Relaxed structures from a DFT study of these cases:
- bis(ethylcyclopentadienyl)ruthenium adsorbed on a full inhibitor layer of acetylacetone (enol) (bound by Hacac → C5H7O2* + ½ H2; 2.7 per nm²) on bare Cu(111)
- the reaction Ru(EtCp)2 → C14H17Ru* + H* (by C-H scission; Ru(EtCp)2 = bis(ethylcyclopentadienyl)ruthenium) at a full inhibitor layer of acetylacetone (enol) (bound by Hacac → C5H7O2* + ½ H2; 2.7 per nm²) on bare Cu(111)
- bis(ethylcyclopentadienyl)ruthenium adsorbed on a full inhibitor layer of acetylacetone (enol) (bound by Hacac → C5H7O2* + ½ H2; 2.7 per nm²), less one molecule per cell, on bare Cu(111)
- the reaction Ru(EtCp)2 → C14H17Ru* + H* (by C-H scission; Ru(EtCp)2 = bis(ethylcyclopentadienyl)ruthenium) at a full inhibitor layer of acetylacetone (enol) (bound by Hacac → C5H7O2* + ½ H2; 2.7 per nm²), less one molecule per cell, on bare Cu(111)

They can include metastable forms and reference structures, such as a clean host or a free molecule. Learned potentials proposed many of the starting structures, and made any amorphous part.

A slab (C34Cu108H46O8Ru), relaxed in r2SCAN+rVV10 with the first 54 atoms held:
197
Lattice="13.0813 0 0 -6.5407 11.3288 0 0 0 30" pbc="T T F"
Cu 2.907 0 6
Cu 7.267 0 6
Cu 11.628 0 6
Cu 0.727 1.259 6
Cu 5.087 1.259 6
Cu 9.448 1.259 6
Cu -1.454 2.518 6
Cu 2.907 2.518 6
Cu 7.267 2.518 6
Cu 0.727 3.776 6
Cu 5.087 3.776 6
Cu 9.448 3.776 6
Cu -1.454 5.035 6
Cu 2.907 5.035 6
Cu 7.267 5.035 6
Cu -3.634 6.294 6
Cu 0.727 6.294 6
Cu 5.087 6.294 6
Cu -1.454 7.553 6
Cu 2.907 7.553 6
Cu 7.267 7.553 6
Cu -3.634 8.811 6
Cu 0.727 8.811 6
Cu 5.087 8.811 6
Cu -5.814 10.07 6
Cu -1.453 10.07 6
Cu 2.907 10.07 6
Cu 1.454 0 8.056
Cu 5.814 0 8.056
Cu 10.174 0 8.056
Cu -0.727 1.259 8.056
Cu 3.634 1.259 8.056
Cu 7.994 1.259 8.056
Cu 1.454 2.518 8.056
Cu 5.814 2.518 8.056
Cu 10.174 2.518 8.056
Cu -0.727 3.776 8.056
Cu 3.634 3.776 8.056
Cu 7.994 3.776 8.056
Cu -2.907 5.035 8.056
Cu 1.454 5.035 8.056
Cu 5.814 5.035 8.056
Cu -0.727 6.294 8.056
Cu 3.634 6.294 8.056
Cu 7.994 6.294 8.056
Cu -2.907 7.553 8.056
Cu 1.454 7.553 8.056
Cu 5.814 7.553 8.056
Cu -5.087 8.811 8.056
Cu -0.727 8.811 8.056
Cu 3.634 8.811 8.056
Cu -2.907 10.07 8.056
Cu 1.454 10.07 8.056
Cu 5.814 10.07 8.056
Cu 2.175 1.256 10.06
Cu 6.541 1.254 10.104
Cu 10.888 1.259 10.12
Cu -0.021 2.514 10.112
Cu 4.357 2.502 10.072
Cu 8.713 2.5 10.135
Cu 2.164 3.771 10.134
Cu 6.539 3.759 10.095
Cu 10.898 3.755 10.127
Cu 4.336 5.02 10.103
Cu 8.712 5.015 10.092
Cu -2.188 6.276 10.073
Cu 2.175 6.27 10.125
Cu 6.555 6.289 10.119
Cu 0.012 7.526 10.103
Cu 4.357 7.535 10.065
Cu 8.715 7.552 10.146
Cu -2.202 8.813 10.124
Cu 2.152 8.796 10.088
Cu 6.537 8.784 10.094
Cu -4.362 10.043 10.098
Cu -0.031 10.038 10.129
Cu 4.342 10.052 10.067
Cu -2.178 11.306 10.094
Cu 2.177 11.328 10.107
Cu 6.527 11.318 10.056
Cu 0.011 5.03 10.157
Cu -1.463 7.551 12.045
Cu 2.879 0.018 12.068
Cu 0.746 1.192 12.067
Cu 5.061 1.247 12.116
Cu 2.917 2.472 12.109
Cu 5.051 3.746 12.098
Cu 9.445 3.74 12.109
Cu 7.205 5.047 12.124
Cu -1.405 5.061 12.115
Cu 5.079 6.284 12.103
Cu 9.429 6.298 12.091
Cu 2.957 7.565 12.071
Cu 5.068 8.79 12.106
Cu 2.903 10.026 12.114
Cu 7.239 10.077 12.069
Cu 5.1 11.245 12.068
Cu 0.703 11.294 12.133
Cu 9.413 1.153 12.194
Cu 7.194 2.433 12.176
Cu 11.637 2.439 12.186
Cu 0.752 3.715 12.188
Cu 2.939 5 12.219
Cu 0.766 6.295 12.225
Cu 7.222 7.542 12.225
Cu -3.64 8.808 12.225
Cu 0.729 8.821 12.159
Cu -1.467 10.095 12.229
O 7.959 3.659 13.677
O -2.798 5.077 13.656
O 10.372 1.779 13.901
O -0.305 3.152 13.907
O 0.394 7.591 13.909
O 8.121 8.137 14.009
O -2.566 9.595 14.017
O 2.22 5.462 14.063
H 5.67 8.529 14.572
H 4.27 0.879 14.676
H 4.799 5.756 14.778
C 7.728 9.053 14.813
H 2.016 2.379 14.936
C -2.858 4.971 14.938
H 0.585 10.038 14.879
C -3.187 10.306 14.884
H 3.426 10.639 14.898
C 10.832 1.243 14.967
C -0.093 2.494 14.984
C 8.139 3.632 14.952
C 2.732 6.157 14.996
C 1.021 7.968 14.963
H 7.05 1.851 15.32
H -0.801 5.346 15.31
C 6.324 8.971 15.332
C -4.518 10.086 15.269
C 4.098 0.14 15.473
C 12.063 1.596 15.536
H -1.851 6.734 15.512
C 2.139 7.326 15.501
C 10 0.164 15.591
C 1.236 2.699 15.64
H 6.133 3.319 15.561
C 9.204 4.271 15.587
C 4.037 5.687 15.569
C 0.507 9.219 15.607
H 5.941 9.951 15.618
H 8.971 0.514 15.701
C 7.116 2.866 15.728
C -1.774 5.657 15.702
H 1.396 3.766 15.809
H 3.959 4.63 15.839
H -0.558 9.094 15.815
H -1.458 11.148 15.818
H -4.946 10.786 15.976
H 6.312 8.322 16.216
H 3.556 0.614 16.29
H 4.356 6.274 16.429
H 2.615 7.798 16.352
H 12.342 1.102 16.458
H 1.042 9.48 16.519
H 1.333 2.148 16.575
H 8.702 7.524 16.605
H 3.846 11.163 16.555
H 9.245 4.219 16.666
H 7.331 2.835 16.796
H -1.837 5.468 16.772
H 6.62 5.841 16.777
H -2.467 8.753 17.178
C 8.435 6.943 17.475
C 7.323 6.052 17.569
H 4.603 8.691 17.968
H 6.76 10.303 17.979
C -2.502 8.947 18.252
H -3.343 9.62 18.43
H -1.577 9.456 18.53
C -3.937 6.919 18.717
H 3.02 6.984 18.682
H -1.82 6.993 18.831
C 5.293 8.815 18.791
C 6.435 9.675 18.795
C 7.338 5.462 18.87
H 4.304 5.794 18.895
C -2.673 7.653 19.037
Ru 7.097 7.618 19.063
H 6.633 4.738 19.251
C 3.534 6.364 19.419
C 8.457 6.001 19.578
H 2.801 5.666 19.825
H -2.645 7.855 20.112
C 5.221 8.148 20.057
C 7.074 9.551 20.066
H -5.121 10.078 20.386
C 4.155 7.207 20.525
H 8.745 5.758 20.59
C 6.328 8.61 20.839
H 3.368 7.786 21.024
H 4.585 6.555 21.292
H 6.552 8.297 21.848

A slab (C34Cu108H46O8Ru), relaxed in r2SCAN+rVV10 with the first 54 atoms held:
197
Lattice="13.0813 0 0 -6.5407 11.3288 0 0 0 30" pbc="T T F"
Cu 2.907 0 6
Cu 7.267 0 6
Cu 11.628 0 6
Cu 0.727 1.259 6
Cu 5.087 1.259 6
Cu 9.448 1.259 6
Cu -1.454 2.518 6
Cu 2.907 2.518 6
Cu 7.267 2.518 6
Cu 0.727 3.776 6
Cu 5.087 3.776 6
Cu 9.448 3.776 6
Cu -1.454 5.035 6
Cu 2.907 5.035 6
Cu 7.267 5.035 6
Cu -3.634 6.294 6
Cu 0.727 6.294 6
Cu 5.087 6.294 6
Cu -1.454 7.553 6
Cu 2.907 7.553 6
Cu 7.267 7.553 6
Cu -3.634 8.811 6
Cu 0.727 8.811 6
Cu 5.087 8.811 6
Cu -5.814 10.07 6
Cu -1.453 10.07 6
Cu 2.907 10.07 6
Cu 1.454 0 8.056
Cu 5.814 0 8.056
Cu 10.174 0 8.056
Cu -0.727 1.259 8.056
Cu 3.634 1.259 8.056
Cu 7.994 1.259 8.056
Cu 1.454 2.518 8.056
Cu 5.814 2.518 8.056
Cu 10.174 2.518 8.056
Cu -0.727 3.776 8.056
Cu 3.634 3.776 8.056
Cu 7.994 3.776 8.056
Cu -2.907 5.035 8.056
Cu 1.454 5.035 8.056
Cu 5.814 5.035 8.056
Cu -0.727 6.294 8.056
Cu 3.634 6.294 8.056
Cu 7.994 6.294 8.056
Cu -2.907 7.553 8.056
Cu 1.454 7.553 8.056
Cu 5.814 7.553 8.056
Cu -5.087 8.811 8.056
Cu -0.727 8.811 8.056
Cu 3.634 8.811 8.056
Cu -2.907 10.07 8.056
Cu 1.454 10.07 8.056
Cu 5.814 10.07 8.056
Cu 8.72 -0.001 10.11
Cu 2.172 1.254 10.062
Cu 6.539 1.251 10.107
Cu 10.89 1.255 10.126
Cu -0.022 2.511 10.116
Cu 4.353 2.499 10.073
Cu 8.713 2.501 10.138
Cu 2.162 3.769 10.131
Cu 6.535 3.752 10.091
Cu 10.897 3.755 10.13
Cu 4.335 5.02 10.1
Cu 8.711 5.013 10.093
Cu -2.186 6.278 10.075
Cu 2.176 6.272 10.125
Cu 6.548 6.28 10.105
Cu 0.019 7.527 10.109
Cu 4.356 7.539 10.068
Cu 8.716 7.546 10.117
Cu -2.197 8.814 10.116
Cu 2.154 8.799 10.093
Cu 6.536 8.786 10.097
Cu -4.366 10.046 10.098
Cu -0.028 10.039 10.132
Cu 4.346 10.051 10.073
Cu -2.181 11.307 10.1
Cu 6.527 11.317 10.061
Cu 0.011 5.03 10.158
Cu -1.452 7.554 12.039
Cu 2.872 0.016 12.081
Cu 0.743 1.186 12.081
Cu 5.057 1.25 12.124
Cu 2.911 2.468 12.114
Cu 5.042 3.743 12.097
Cu 9.437 3.742 12.119
Cu 7.193 5.038 12.109
Cu -1.406 5.068 12.12
Cu 5.074 6.283 12.105
Cu 9.433 6.293 12.076
Cu 2.96 7.573 12.074
Cu 5.078 8.79 12.133
Cu 2.913 10.033 12.123
Cu 7.237 10.067 12.095
Cu 5.103 11.244 12.085
Cu 0.708 11.302 12.136
Cu 9.412 1.159 12.2
Cu 7.19 2.435 12.178
Cu 11.638 2.442 12.188
Cu 0.752 3.711 12.184
Cu 2.943 4.995 12.202
Cu 0.765 6.305 12.235
Cu 7.21 7.532 12.175
Cu -3.644 8.826 12.172
Cu 0.742 8.83 12.171
Cu -1.465 10.109 12.227
O 7.901 3.718 13.686
O -2.827 5.086 13.659
O 8.509 7.802 13.818
O 10.348 1.88 13.887
O -0.324 3.251 13.9
O 0.327 7.716 13.926
O 2.087 5.555 13.973
O -2.401 9.511 14
H 3.791 0.751 14.774
H 4.626 5.723 14.81
C 10.105 5.14 14.935
H 6.06 8.195 14.938
C 8.17 8.344 14.934
C 10.779 1.395 14.99
C -0.147 2.642 15.01
H 1.97 2.691 14.99
C 8.003 3.822 14.963
C 2.568 6.15 14.992
C 0.926 8.017 15.017
C -3.053 10.002 14.979
H 0.432 10.077 14.985
H 3.45 10.759 14.998
H -0.942 5.542 15.384
H -1.99 6.948 15.384
H 6.931 2.068 15.472
H 5.963 3.522 15.452
H 6.893 6.739 15.467
C 6.903 7.829 15.543
C -4.204 9.398 15.519
C -2.58 11.31 15.542
C 9.944 0.329 15.63
H 8.897 0.64 15.648
C 11.99 1.777 15.579
C 9.024 4.539 15.592
C 3.837 5.59 15.563
C 1.987 7.289 15.566
C 1.159 2.876 15.704
H 3.727 4.514 15.714
C -1.932 5.895 15.686
C 0.449 9.257 15.712
H -1.504 11.285 15.72
C 6.939 3.126 15.751
H 1.229 3.929 15.992
H -0.582 9.105 16.042
H -4.607 9.816 16.432
H 3.431 0.263 16.452
H 12.244 1.322 16.527
H 4.138 6.075 16.492
H 2.441 7.681 16.466
H 10.285 0.082 16.635
H 1.28 2.247 16.585
H 6.775 8.138 16.58
H 1.071 9.523 16.567
H 9.004 4.599 16.673
H 7.071 3.229 16.827
H -2.054 5.813 16.766
H 6.396 10.331 16.962
H 4.476 8.54 17.316
H -4.165 7.521 17.382
C 6.35 10.366 18.041
H -2.499 9.589 18.078
H 3.359 9.537 18.219
C 4.231 8.877 18.328
H -1.143 7.511 18.382
C -4.362 7.562 18.443
H 1.506 0.402 18.585
H 6.967 6.192 18.701
H 3.009 7.14 18.774
C 5.377 9.69 18.847
H -0.233 8.92 18.932
C -5.867 11.118 18.897
C 7.69 6.862 19.143
C -1.115 8.307 19.129
C -2.393 9.149 19.074
C 3.85 7.69 19.203
H 4.696 7.008 19.308
C -3.612 8.339 19.382
Ru 7.389 9.008 19.405
H -2.32 9.98 19.783
H -0.996 7.842 20.109
H 3.556 8.012 20.203
C 5.651 10.033 20.212
C 6.779 10.912 20.243
C 7.799 7.198 20.529
C -4.184 8.103 20.675
H 0.685 0.01 21.128
H 5.103 9.686 21.075
H 7.164 6.835 21.323
H -3.847 8.546 21.601

A slab (C34Cu108H46O8Ru), relaxed in r2SCAN+rVV10 with the first 54 atoms held:
197
Lattice="13.0813 0 0 -6.5407 11.3288 0 0 0 30" pbc="T T F"
Cu 2.907 0 6
Cu 7.267 0 6
Cu 11.628 0 6
Cu 0.727 1.259 6
Cu 5.087 1.259 6
Cu 9.448 1.259 6
Cu -1.454 2.518 6
Cu 2.907 2.518 6
Cu 7.267 2.518 6
Cu 0.727 3.776 6
Cu 5.087 3.776 6
Cu 9.448 3.776 6
Cu -1.454 5.035 6
Cu 2.907 5.035 6
Cu 7.267 5.035 6
Cu -3.634 6.294 6
Cu 0.727 6.294 6
Cu 5.087 6.294 6
Cu -1.454 7.553 6
Cu 2.907 7.553 6
Cu 7.267 7.553 6
Cu -3.634 8.811 6
Cu 0.727 8.811 6
Cu 5.087 8.811 6
Cu -5.814 10.07 6
Cu -1.453 10.07 6
Cu 2.907 10.07 6
Cu 1.454 0 8.056
Cu 5.814 0 8.056
Cu 10.174 0 8.056
Cu -0.727 1.259 8.056
Cu 3.634 1.259 8.056
Cu 7.994 1.259 8.056
Cu 1.454 2.518 8.056
Cu 5.814 2.518 8.056
Cu 10.174 2.518 8.056
Cu -0.727 3.776 8.056
Cu 3.634 3.776 8.056
Cu 7.994 3.776 8.056
Cu -2.907 5.035 8.056
Cu 1.454 5.035 8.056
Cu 5.814 5.035 8.056
Cu -0.727 6.294 8.056
Cu 3.634 6.294 8.056
Cu 7.994 6.294 8.056
Cu -2.907 7.553 8.056
Cu 1.454 7.553 8.056
Cu 5.814 7.553 8.056
Cu -5.087 8.811 8.056
Cu -0.727 8.811 8.056
Cu 3.634 8.811 8.056
Cu -2.907 10.07 8.056
Cu 1.454 10.07 8.056
Cu 5.814 10.07 8.056
Cu -0.008 0.016 10.087
Cu 6.533 1.241 10.061
Cu 2.16 1.258 10.111
Cu 10.88 1.253 10.115
Cu -0.008 2.507 10.123
Cu 4.331 2.507 10.076
Cu 8.722 2.487 10.122
Cu 2.17 3.767 10.106
Cu 6.528 3.766 10.088
Cu 10.887 3.763 10.109
Cu -0.007 5.002 10.096
Cu 4.343 5.031 10.109
Cu 8.71 5.03 10.082
Cu -2.19 6.286 10.104
Cu 2.198 6.276 10.092
Cu 6.526 6.273 10.1
Cu -0.022 7.532 10.103
Cu 4.353 7.539 10.086
Cu -4.346 7.553 10.113
Cu 2.184 8.808 10.12
Cu 6.52 8.809 10.067
Cu -4.35 10.041 10.098
Cu -0.007 10.053 10.078
Cu 4.336 10.057 10.133
Cu -2.181 11.302 10.085
Cu -2.197 8.789 10.154
Cu 2.202 11.311 10.167
Cu 7.247 7.556 12.047
Cu 2.906 0.006 12.084
Cu 7.24 0.011 12.081
Cu 5.068 1.263 12.068
Cu 7.205 2.485 12.08
Cu 11.598 2.556 12.132
Cu 5.056 3.748 12.124
Cu 9.43 3.735 12.097
Cu -1.445 5 12.11
Cu 7.2 4.992 12.129
Cu 5.086 6.242 12.144
Cu 0.763 6.258 12.053
Cu 9.426 6.327 12.106
Cu 2.871 7.517 12.116
Cu 0.721 8.792 12.094
Cu 5.125 8.832 12.108
Cu -5.808 10.062 12.057
Cu -1.461 10.097 12.118
Cu 5.051 11.282 12.091
Cu 0.773 1.247 12.186
Cu 2.898 2.511 12.203
Cu 0.764 3.746 12.207
Cu 2.917 4.976 12.207
Cu -1.444 7.525 12.174
Cu 9.411 1.249 12.299
Cu -3.664 8.84 12.286
Cu 2.875 10.044 12.294
O 12.285 1.174 13.629
O 8.745 5.041 13.603
O 4.435 7.605 13.633
O -1.888 6.291 13.909
O -1.091 9.407 13.931
H 0.435 6.259 13.958
O 9.431 1.556 14.342
O -3.876 8.512 14.27
O 2.499 9.649 14.342
H 3.348 1.348 14.382
H 5.053 3.398 14.389
Ru 2.248 3.827 14.518
H 7.079 10.359 14.548
H 5.678 0.851 14.59
C 0.871 5.531 14.636
H -0.682 3.913 14.736
C 12.276 0.634 14.812
H 6.701 6.861 14.751
C 8.838 4.871 14.884
C 4.765 7.743 14.884
C -1.433 10.171 14.906
H 0.486 11.101 14.922
H 1.311 0.55 14.982
H 7.789 3.06 15.071
C 0.237 4.341 15.115
H 6.792 4.486 15.149
C -2.172 6.211 15.144
C 6 0.003 15.209
C 3.458 2.049 15.207
C 4.47 3.069 15.244
H 5.373 5.784 15.201
C -6.098 11.249 15.191
H 2.734 6.562 15.303
C 2.04 5.748 15.424
C 5.793 6.782 15.363
C -3.621 9.05 15.389
C 9.918 1.227 15.454
C 7.741 4.074 15.48
C 2.895 9.274 15.469
C 9.853 5.421 15.645
H -0.7 7.677 15.641
C 11.211 0.699 15.686
C -2.569 9.938 15.678
C 4.106 8.579 15.754
C -1.329 6.949 16.146
H 5.922 0.335 16.246
H 7.499 8.729 16.201
H -6.099 10.932 16.232
C 0.931 3.908 16.297
H 6.042 6.902 16.417
H 8.013 1.368 16.471
C 2.043 4.773 16.471
C -4.544 8.672 16.523
C 3.236 1.666 16.573
C 4.817 3.282 16.591
H 7.775 4.038 16.566
H 1.328 10.301 16.557
H -2.637 10.487 16.607
H 11.392 0.305 16.678
C 9.075 1.425 16.695
H 9.781 5.314 16.721
H -0.698 6.233 16.679
H 1.321 8.545 16.672
C 1.967 9.431 16.65
H 0.254 1.942 16.762
H -4.352 7.626 16.781
H 4.387 8.501 16.797
H 2.525 0.923 16.905
H -1.952 7.451 16.886
H 5.523 4.014 16.957
H 9.282 2.422 17.095
H -1.629 3.528 17.174
H 2.793 4.669 17.239
C 0.439 2.888 17.269
C 4.061 2.407 17.406
H -4.391 9.288 17.409
H 9.335 0.708 17.472
H 2.513 9.457 17.593
C -0.859 3.357 17.929
H 1.209 2.706 18.02
H -0.709 4.29 18.478
H -1.232 2.606 18.629
C 4.118 2.337 18.901
H 5.978 1.231 19.033
H 6.182 2.977 19.122
H 3.486 1.511 19.244
H 3.693 3.247 19.347
C 5.54 2.149 19.429
H 5.561 2.097 20.52

A slab (C20Cu108H28O8), relaxed in r2SCAN+rVV10 with the first 54 atoms held:
164
Lattice="13.0813 0 0 -6.5407 11.3288 0 0 0 25" pbc="T T F"
Cu 2.907 0 6
Cu 7.267 0 6
Cu 11.628 0 6
Cu 0.727 1.259 6
Cu 5.087 1.259 6
Cu 9.448 1.259 6
Cu -1.454 2.518 6
Cu 2.907 2.518 6
Cu 7.267 2.518 6
Cu 0.727 3.776 6
Cu 5.087 3.776 6
Cu 9.448 3.776 6
Cu -1.454 5.035 6
Cu 2.907 5.035 6
Cu 7.267 5.035 6
Cu -3.634 6.294 6
Cu 0.727 6.294 6
Cu 5.087 6.294 6
Cu -1.454 7.553 6
Cu 2.907 7.553 6
Cu 7.267 7.553 6
Cu -3.634 8.811 6
Cu 0.727 8.811 6
Cu 5.087 8.811 6
Cu -5.814 10.07 6
Cu -1.453 10.07 6
Cu 2.907 10.07 6
Cu 1.454 0 8.056
Cu 5.814 0 8.056
Cu 10.174 0 8.056
Cu -0.727 1.259 8.056
Cu 3.634 1.259 8.056
Cu 7.994 1.259 8.056
Cu 1.454 2.518 8.056
Cu 5.814 2.518 8.056
Cu 10.174 2.518 8.056
Cu -0.727 3.776 8.056
Cu 3.634 3.776 8.056
Cu 7.994 3.776 8.056
Cu -2.907 5.035 8.056
Cu 1.454 5.035 8.056
Cu 5.814 5.035 8.056
Cu -0.727 6.294 8.056
Cu 3.634 6.294 8.056
Cu 7.994 6.294 8.056
Cu -2.907 7.553 8.056
Cu 1.454 7.553 8.056
Cu 5.814 7.553 8.056
Cu -5.087 8.811 8.056
Cu -0.727 8.811 8.056
Cu 3.634 8.811 8.056
Cu -2.907 10.07 8.056
Cu 1.454 10.07 8.056
Cu 5.814 10.07 8.056
Cu 2.181 1.234 10.083
Cu 6.539 1.242 10.082
Cu 10.89 1.263 10.095
Cu -0.016 2.515 10.075
Cu 4.362 2.501 10.075
Cu 8.718 2.525 10.114
Cu 2.176 3.769 10.109
Cu 6.538 3.761 10.075
Cu 10.885 3.772 10.14
Cu -0.009 5.026 10.134
Cu 4.358 5.02 10.085
Cu 8.726 5.02 10.106
Cu -2.177 6.275 10.113
Cu 2.167 6.276 10.149
Cu 6.542 6.3 10.127
Cu -0.006 7.518 10.136
Cu 4.347 7.531 10.101
Cu 8.705 7.542 10.124
Cu -2.185 8.792 10.1
Cu 2.182 8.792 10.114
Cu 6.537 8.79 10.135
Cu 4.338 10.047 10.09
Cu -4.367 10.063 10.089
Cu -0.005 10.061 10.069
Cu -2.196 11.321 10.103
Cu 2.174 11.303 10.104
Cu 6.529 11.304 10.076
Cu 0.728 1.233 12.049
Cu 7.243 0.002 12.14
Cu 5.095 1.239 12.141
Cu 9.415 1.235 12.118
Cu 11.591 2.427 12.139
Cu 2.934 2.469 12.114
Cu 7.232 2.476 12.13
Cu 0.804 3.721 12.121
Cu 5.109 3.705 12.101
Cu 2.929 4.925 12.149
Cu -1.476 5.026 12.149
Cu 7.23 4.982 12.097
Cu 5.13 6.253 12.108
Cu 9.383 6.261 12.109
Cu 2.845 7.556 12.135
Cu -3.628 8.814 12.09
Cu 0.69 8.842 12.102
Cu 5.097 8.809 12.114
Cu -1.433 10.085 12.104
Cu 7.217 10.084 12.128
Cu 5.075 11.324 12.087
Cu 2.935 0.024 12.168
Cu 9.378 3.735 12.217
Cu 0.71 6.274 12.235
Cu -1.453 7.604 12.165
Cu 2.855 10.128 12.183
Cu 7.255 7.545 12.259
O -0.657 3.62 13.6
O 3.693 6.164 13.647
O -2.344 6.516 13.677
O 3.63 8.871 13.71
O -4.402 10.177 13.708
O 9.532 4.034 14.19
O 0.652 6.171 14.277
O 7.348 7.657 14.297
H 1.84 1.235 14.759
H -0.596 1.33 14.924
C -0.566 3.453 14.886
C 3.772 6.246 14.929
C -2.587 6.718 14.934
H -2.678 8.825 14.937
C -4.759 10.443 14.927
C 3.662 8.721 14.985
H 10.914 2.085 15.082
H 4.649 4.342 15.219
H -1.074 8.181 15.205
C 9.296 4.564 15.305
C 2.203 0.455 15.441
H 3.295 0.523 15.409
C -1.123 2.165 15.4
C 0.455 5.692 15.418
C 7.291 8.205 15.421
H 4.215 10.724 15.383
H 2.919 4.386 15.49
C -2.127 8.037 15.462
C 3.77 7.47 15.599
C -0.02 4.39 15.737
C 3.846 4.945 15.658
C -3.27 5.812 15.729
C -5.437 9.548 15.734
H 2.52 10.366 15.667
H 7.42 3.699 15.76
C 3.534 9.972 15.791
C 8.401 3.79 16.237
H 6.472 6.401 16.247
H 1.038 7.571 16.285
H 8.782 2.773 16.352
H 1.847 0.651 16.451
H -1.05 2.077 16.484
H -2.279 8.144 16.535
C 0.731 6.581 16.613
C 6.861 7.355 16.597
H 4.012 5.068 16.728
H 3.803 7.446 16.679
H -0.062 4.155 16.794
H -3.453 6.101 16.754
H -5.625 9.865 16.753
H 3.73 9.816 16.851
H 8.289 4.257 17.214
H 1.521 6.148 17.232
H -0.163 6.652 17.237
H 7.723 7.175 17.243
H 6.109 7.87 17.195
